Relaxed crystal structures

SrThAs2 (R-3m), relaxed in r2SCAN+rVV10:
{"group": "R-3m", "cell": {"a": 4.347, "c": 21.484}, "sites": [["Sr", "3a", 0, 0, 0], ["Th", "3b", 0, 0, 0.5], ["As", "6c", 0, 0, 0.2425]]}

SrLaAsTe (P4/mmm), relaxed in r2SCAN+rVV10:
{"group": "P4/mmm", "cell": {"a": 4.5, "c": 6.477}, "sites": [["La", "1a", 0, 0, 0], ["As", "1c", 0.5, 0.5, 0], ["Sr", "1d", 0.5, 0.5, 0.5], ["Te", "1b", 0, 0, 0.5]]}

SrLaAsTe (P4/nmm), relaxed in r2SCAN+rVV10:
{"group": "P4/nmm", "origin": 2, "cell": {"a": 4.522, "c": 12.872}, "sites": [["La", "2c", 0.25, 0.25, 0.1156], ["Te", "2c", 0.25, 0.25, 0.3729], ["Sr", "2c", 0.25, 0.25, 0.6361], ["As", "2c", 0.25, 0.25, 0.8819]]}

SrAcAsTe (P4/nmm), relaxed in r2SCAN+rVV10:
{"group": "P4/nmm", "origin": 2, "cell": {"a": 4.605, "c": 13.115}, "sites": [["Ac", "2c", 0.25, 0.25, 0.1187], ["Te", "2c", 0.25, 0.25, 0.3771], ["Sr", "2c", 0.25, 0.25, 0.6342], ["As", "2c", 0.25, 0.25, 0.878]]}

SrAcAsTe (R3m), relaxed in r2SCAN:
{"group": "R3m", "cell": {"a": 4.633, "c": 22.984}, "sites": [["Sr", "3a", 0, 0, 0], ["As", "3a", 0, 0, 0.2543], ["Ac", "3a", 0, 0, 0.5169], ["Te", "3a", 0, 0, 0.7566]]}

Sr2ThAs2Te (P-3m1), relaxed in r2SCAN+rVV10:
{"group": "P-3m1", "cell": {"a": 4.437, "c": 11.088}, "sites": [["Th", "1a", 0, 0, 0], ["As", "2d", "1/3", "2/3", 0.1431], ["Sr", "2d", "1/3", "2/3", 0.6821], ["Te", "1b", 0, 0, 0.5]]}

LiSrAs (P-6m2), relaxed in r2SCAN+rVV10:
{"group": "P-6m2", "cell": {"a": 4.377, "c": 4.313}, "sites": [["Sr", "1a", 0, 0, 0], ["Li", "1f", "2/3", "1/3", 0.5], ["As", "1d", "1/3", "2/3", 0.5]]}

LiSrAs (P-6m2), relaxed in r2SCAN:
{"group": "P-6m2", "cell": {"a": 4.459, "c": 12.488}, "sites": [["Sr", "1a", 0, 0, 0], ["Sr", "2g", 0, 0, 0.336], ["As", "2h", "1/3", "2/3", 0.1716], ["Li", "2i", "2/3", "1/3", 0.1765], ["As", "1f", "2/3", "1/3", 0.5], ["Li", "1d", "1/3", "2/3", 0.5]]}

SrThAs2 (I41/amd), relaxed in r2SCAN:
{"group": "I4_1/amd", "origin": 2, "cell": {"a": 6.132, "c": 12.47}, "sites": [["Sr", "4a", 0, 0.75, 0.125], ["Th", "4b", 0, 0.25, 0.375], ["As", "8e", 0, 0.25, 0.1376]]}

Sr3ThAs2Te2 (R-3m), relaxed in r2SCAN+rVV10:
{"group": "R-3m", "cell": {"a": 4.488, "c": 44.979}, "sites": [["Th", "3a", 0, 0, 0], ["As", "6c", 0, 0, 0.3681], ["Sr", "6c", 0, 0, 0.7443], ["Te", "6c", 0, 0, 0.1221], ["Sr", "3b", 0, 0, 0.5]]}
